Relaxed crystal structures

Hf3TlC2 (P63/mmc), relaxed in r2SCAN:
{"group": "P6_3/mmc", "cell": {"a": 3.326, "c": 20.011}, "sites": [["Hf", "2a", 0, 0, 0], ["Hf", "4f", "1/3", "2/3", 0.1257], ["Tl", "2b", 0, 0, 0.25], ["C", "4f", "1/3", "2/3", 0.5693]]}

Lu3C2Bi (P63/mmc), relaxed in r2SCAN:
{"group": "P6_3/mmc", "cell": {"a": 3.53, "c": 21.476}, "sites": [["Lu", "2a", 0, 0, 0], ["Lu", "4f", "1/3", "2/3", 0.1238], ["C", "4f", "1/3", "2/3", 0.5706], ["Bi", "2b", 0, 0, 0.25]]}

Ti3TlC2 (P63/mmc), relaxed in r2SCAN:
{"group": "P6_3/mmc", "cell": {"a": 3.139, "c": 19.033}, "sites": [["Ti", "2a", 0, 0, 0], ["Ti", "4f", "1/3", "2/3", 0.1216], ["Tl", "2b", 0, 0, 0.25], ["C", "4f", "1/3", "2/3", 0.5678]]}
